Relaxed structures: P21/c HfO2(11-1) on Cmce P(010)

2 cells of HfO2(11-1) on 6 of P(010), with [101] along [100]; the film is strained by +3.6% and −2.1% in the plane and −0.1% along its normal. The learned potential PET-MAD placed the film on the substrate, for up to three pairs of terminations. DFT then relaxed up to 6 Å on each side of the interface, with the rest of the substrate held and the rest of the film rigid, and the same atoms of each slab alone.

The interface (48 Hf, 96 O and 120 P atoms), relaxed in r2SCAN+rVV10:
264
Lattice="6.5743 0 0 0 13.451 0 0 0 57.6" pbc="T T F"
P 3.279 0.436 6.847
P 6.566 0.436 6.847
P 3.279 4.92 6.847
P 6.566 4.92 6.847
P 3.279 9.404 6.847
P 6.566 9.404 6.847
P 1.636 1.893 6.854
P 4.923 1.893 6.854
P 1.636 6.376 6.854
P 4.923 6.376 6.854
P 1.636 10.86 6.854
P 4.923 10.86 6.854
P 1.636 2.674 8.944
P 4.923 2.674 8.944
P 3.278 4.137 8.939
P 6.565 4.137 8.939
P 1.636 7.158 8.944
P 4.923 7.158 8.944
P 3.278 8.621 8.939
P 6.565 8.621 8.939
P 1.636 11.642 8.944
P 4.923 11.642 8.944
P 3.278 13.105 8.939
P 6.565 13.105 8.939
P 1.644 0.387 12.159
P 4.931 0.387 12.159
P 0 1.855 12.159
P 3.287 1.855 12.159
P 1.644 4.871 12.159
P 4.931 4.871 12.159
P 0 6.339 12.159
P 3.287 6.339 12.159
P 1.644 9.354 12.159
P 4.931 9.354 12.159
P 0 10.822 12.159
P 3.287 10.822 12.159
P 0 2.629 14.27
P 3.287 2.629 14.27
P 1.644 4.097 14.27
P 4.931 4.097 14.27
P 0 7.112 14.27
P 3.287 7.112 14.27
P 1.644 8.58 14.27
P 4.931 8.58 14.27
P 0 11.596 14.27
P 3.287 11.596 14.27
P 1.644 13.064 14.27
P 4.931 13.064 14.27
P 0 0.387 17.489
P 3.287 0.387 17.489
P 1.644 1.855 17.489
P 4.931 1.855 17.489
P 0 4.871 17.489
P 3.287 4.871 17.489
P 1.644 6.339 17.489
P 4.931 6.339 17.489
P 0 9.354 17.489
P 3.287 9.354 17.489
P 1.644 10.822 17.489
P 4.931 10.822 17.489
P 1.644 2.629 19.6
P 4.931 2.629 19.6
P 0 4.097 19.6
P 3.287 4.097 19.6
P 1.644 7.112 19.6
P 4.931 7.112 19.6
P 0 8.58 19.6
P 3.287 8.58 19.6
P 1.644 11.596 19.6
P 4.931 11.596 19.6
P 0 13.064 19.6
P 3.287 13.064 19.6
P 1.644 0.387 22.819
P 4.931 0.387 22.819
P 0 1.855 22.819
P 3.287 1.855 22.819
P 1.644 4.871 22.819
P 4.931 4.871 22.819
P 0 6.339 22.819
P 3.287 6.339 22.819
P 1.644 9.354 22.819
P 4.931 9.354 22.819
P 0 10.822 22.819
P 3.287 10.822 22.819
P 0 2.629 24.93
P 3.287 2.629 24.93
P 1.644 4.097 24.93
P 4.931 4.097 24.93
P 0 7.112 24.93
P 3.287 7.112 24.93
P 1.644 8.58 24.93
P 4.931 8.58 24.93
P 0 11.596 24.93
P 3.287 11.596 24.93
P 1.644 13.064 24.93
P 4.931 13.064 24.93
P 3.261 4.747 27.992
P 0.017 4.758 28.028
P 4.925 6.209 27.957
P 1.641 6.263 27.981
P 1.64 1.719 28.147
P 4.935 1.712 28.072
P 0.007 0.231 28.156
P 3.285 0.246 28.201
P 3.301 9.275 28.229
P 0 9.31 28.272
P 1.662 10.745 28.341
P 4.927 10.768 28.336
P 4.923 2.568 30.148
P 3.297 4.053 30.13
P 1.662 6.86 30.145
P 4.915 6.856 30.087
P 1.642 2.587 30.232
P 6.554 4.038 30.171
P 6.557 8.292 30.272
P 3.302 8.354 30.269
P 0.004 13.069 30.327
P 1.647 11.589 30.433
P 4.939 11.583 30.447
P 3.292 13.066 30.365
O 5.128 0.861 32.641
O 1.841 7.606 32.642
O 4.731 6.721 33.11
O 1.436 13.431 33.107
O 3.371 3.257 33.197
O 0.082 9.965 33.243
Hf 3.348 0.938 33.477
O 0.299 5.497 33.497
Hf 0.056 7.698 33.497
O 3.576 12.215 33.497
Hf 1.623 11.412 33.742
O 6.254 3.062 33.822
Hf 4.928 4.705 33.757
O 2.967 9.781 33.84
Hf 1.571 3.964 34.044
Hf 4.852 10.689 34.041
Hf 6.444 0.946 34.105
Hf 3.165 7.675 34.124
O 2.978 5.463 34.537
O 6.256 12.188 34.531
O 1.771 1.938 34.74
O 5.052 8.657 34.752
O 4.494 1.006 35.103
O 1.214 7.736 35.11
O 5.163 5.005 35.719
O 1.871 11.729 35.717
O 1.318 4.217 36.108
O 4.606 10.941 36.108
O 0.108 0.687 36.345
O 3.395 7.412 36.349
Hf 3.226 5.159 36.63
Hf 6.515 11.887 36.624
O 3.484 3.065 36.758
O 0.196 9.789 36.763
Hf 1.582 2.112 36.879
Hf 4.87 8.841 36.886
Hf 4.748 1.453 37.075
Hf 1.46 8.181 37.082
O 2.841 0.519 37.232
O 6.128 7.243 37.234
Hf 3.119 11.903 37.348
Hf 6.41 5.176 37.353
O 6.211 2.922 37.619
O 2.924 9.647 37.621
O 1.732 6.101 37.833
O 5.018 12.829 37.83
O 4.496 5.256 38.216
O 1.209 11.982 38.216
O 1.796 2.558 38.884
O 5.083 9.284 38.884
O 4.543 1.704 39.271
O 1.256 8.429 39.271
O 0.073 4.916 39.473
O 3.36 11.642 39.473
Hf 6.443 2.652 39.755
Hf 3.156 9.377 39.755
O 0.136 0.568 39.889
O 3.423 7.294 39.889
Hf 1.524 6.386 40.03
Hf 4.812 13.112 40.03
Hf 4.687 5.677 40.203
Hf 1.4 12.403 40.203
O 2.787 4.77 40.347
O 6.074 11.495 40.347
Hf 3.055 2.689 40.477
Hf 6.342 9.415 40.477
O 2.85 0.423 40.759
O 6.137 7.149 40.759
O 4.955 3.633 40.962
O 1.668 10.358 40.962
O 1.126 2.778 41.35
O 4.413 9.504 41.35
O 5 0.081 42.018
O 1.713 6.806 42.018
O 4.46 5.952 42.405
O 1.173 12.677 42.405
O 3.277 2.439 42.606
O 6.564 9.164 42.606
Hf 3.073 0.174 42.889
Hf 6.36 6.899 42.889
O 0.053 4.816 43.022
O 3.34 11.541 43.022
Hf 4.729 3.909 43.164
Hf 1.442 10.634 43.164
Hf 1.317 3.2 43.337
Hf 4.604 9.925 43.337
O 5.991 2.292 43.481
O 2.704 9.018 43.481
Hf 6.259 0.212 43.611
Hf 2.972 6.937 43.611
O 2.767 4.671 43.893
O 6.054 11.397 43.893
O 1.584 1.155 44.095
O 4.872 7.881 44.095
O 4.33 0.301 44.484
O 1.043 7.026 44.484
O 4.917 4.328 45.152
O 1.63 11.054 45.152
O 1.09 3.474 45.539
O 4.377 10.199 45.539
O 3.198 6.663 45.743
O 6.485 13.389 45.743
Hf 2.999 4.41 46.013
Hf 6.286 11.136 46.013
O 3.272 2.345 46.15
O 6.559 9.07 46.15
Hf 1.369 1.405 46.3
Hf 4.656 8.131 46.3
Hf 4.541 0.746 46.496
Hf 1.254 7.471 46.496
O 5.928 6.521 46.614
O 2.641 13.246 46.614
Hf 6.182 4.416 46.747
Hf 2.895 11.142 46.747
O 6.013 2.168 47.041
O 2.726 8.894 47.041
O 1.518 5.369 47.256
O 4.805 12.094 47.256
O 4.249 4.589 47.655
O 0.961 11.314 47.655
O 1.613 1.831 48.282
O 4.901 8.556 48.282
O 4.359 0.923 48.641
O 1.072 7.649 48.641
O 6.44 4.109 48.836
O 3.153 10.835 48.836
Hf 6.259 1.911 49.316
Hf 1.264 5.629 49.322
Hf 2.971 8.636 49.316
Hf 4.551 12.355 49.322
Hf 4.502 4.884 49.613
O 3.157 6.527 49.585
Hf 1.215 11.609 49.613
O 6.444 13.253 49.585
Hf 2.764 1.932 49.889
O 2.541 4.1 49.887
Hf 6.051 8.657 49.889
O 5.828 10.825 49.887
O 6.066 6.301 50.207
O 2.779 13.026 50.207
O 4.677 2.885 50.303
O 1.39 9.611 50.303
O 1.03 1.983 50.781
O 4.317 8.709 50.781

The strained slab of P21/c HfO2(11-1) alone (48 Hf and 96 O atoms), relaxed in r2SCAN+rVV10:
144
Lattice="6.5743 0 0 0 13.451 0 0 0 32" pbc="T T F"
O 5.081 0.877 6.917
O 1.794 7.603 6.917
O 4.716 6.686 7.384
O 1.429 13.411 7.384
O 3.334 3.261 7.498
O 0.048 9.987 7.497
Hf 3.34 0.919 7.806
O 0.282 5.47 7.809
Hf 0.053 7.644 7.806
O 3.569 12.195 7.809
O 6.24 3.045 8.132
Hf 4.9 4.688 8.076
O 2.953 9.77 8.133
Hf 1.613 11.414 8.076
Hf 6.419 0.93 8.372
Hf 1.558 3.944 8.371
Hf 3.132 7.656 8.372
Hf 4.846 10.67 8.37
O 2.963 5.454 8.854
O 6.25 12.18 8.854
O 1.754 1.915 9.052
O 5.041 8.64 9.051
O 4.497 0.986 9.413
O 1.21 7.711 9.413
O 5.153 4.993 10.035
O 1.866 11.719 10.035
O 1.311 4.201 10.432
O 4.599 10.926 10.432
O 0.098 0.672 10.66
O 3.385 7.398 10.66
Hf 3.217 5.156 10.944
Hf 6.504 11.881 10.944
O 3.478 3.049 11.065
O 0.191 9.774 11.064
Hf 1.572 2.093 11.191
Hf 4.86 8.818 11.191
Hf 4.743 1.442 11.389
Hf 1.456 8.168 11.389
O 2.837 0.503 11.545
O 6.124 7.228 11.544
Hf 6.402 5.161 11.669
Hf 3.115 11.887 11.669
O 6.203 2.908 11.938
O 2.916 9.633 11.938
O 1.723 6.089 12.151
O 5.011 12.815 12.151
O 4.489 5.24 12.532
O 1.202 11.965 12.532
O 1.789 2.542 13.2
O 5.076 9.268 13.2
O 4.536 1.688 13.587
O 1.248 8.413 13.587
O 0.066 4.9 13.789
O 3.353 11.626 13.789
Hf 6.436 2.635 14.071
Hf 3.149 9.361 14.071
O 0.129 0.552 14.205
O 3.416 7.277 14.205
Hf 1.517 6.37 14.346
Hf 4.805 13.096 14.346
Hf 4.68 5.661 14.519
Hf 1.393 12.386 14.519
O 2.78 4.754 14.663
O 6.067 11.479 14.663
Hf 3.047 2.673 14.793
Hf 6.335 9.399 14.793
O 2.842 0.407 15.075
O 6.13 7.133 15.075
O 4.948 3.617 15.277
O 1.66 10.342 15.277
O 1.119 2.762 15.666
O 4.406 9.488 15.666
O 4.993 0.064 16.334
O 1.706 6.79 16.334
O 4.453 5.935 16.721
O 1.165 12.661 16.721
O 3.27 2.422 16.922
O 6.557 9.148 16.922
Hf 3.066 0.158 17.205
Hf 6.353 6.883 17.205
O 0.046 4.8 17.338
O 3.333 11.525 17.338
Hf 4.721 3.892 17.48
Hf 1.434 10.618 17.48
Hf 1.31 3.183 17.653
Hf 4.597 9.909 17.653
O 5.984 2.276 17.797
O 2.697 9.001 17.797
Hf 6.252 0.196 17.927
Hf 2.965 6.921 17.927
O 2.76 4.655 18.209
O 6.047 11.38 18.209
O 1.577 1.139 18.411
O 4.865 7.864 18.411
O 4.323 0.284 18.8
O 1.036 7.01 18.8
O 4.91 4.312 19.468
O 1.623 11.037 19.468
O 1.083 3.458 19.855
O 4.37 10.183 19.855
O 3.191 6.647 20.059
O 6.478 13.373 20.059
Hf 2.992 4.394 20.329
Hf 6.279 11.119 20.329
O 3.265 2.328 20.466
O 6.552 9.054 20.466
Hf 1.362 1.389 20.616
Hf 4.649 8.114 20.616
Hf 4.534 0.729 20.812
Hf 1.247 7.455 20.812
O 5.921 6.504 20.93
O 2.634 13.23 20.93
Hf 6.175 4.4 21.063
Hf 2.888 11.125 21.063
O 6.006 2.152 21.357
O 2.719 8.877 21.357
O 1.511 5.352 21.572
O 4.798 12.078 21.572
O 4.242 4.573 21.971
O 0.954 11.298 21.971
O 1.606 1.815 22.598
O 4.893 8.54 22.598
O 4.352 0.907 22.957
O 1.065 7.632 22.957
O 6.433 4.093 23.152
O 3.146 10.819 23.152
Hf 6.252 1.894 23.631
Hf 1.256 5.613 23.638
Hf 2.964 8.62 23.631
Hf 4.543 12.338 23.638
Hf 4.495 4.867 23.929
O 3.15 6.511 23.901
Hf 1.208 11.593 23.929
O 6.437 13.236 23.901
Hf 2.756 1.915 24.205
O 2.533 4.083 24.203
Hf 6.044 8.641 24.205
O 5.821 10.809 24.203
O 6.059 6.285 24.523
O 2.772 13.01 24.523
O 4.67 2.869 24.619
O 1.383 9.594 24.619
O 1.022 1.967 25.097
O 4.309 8.693 25.097
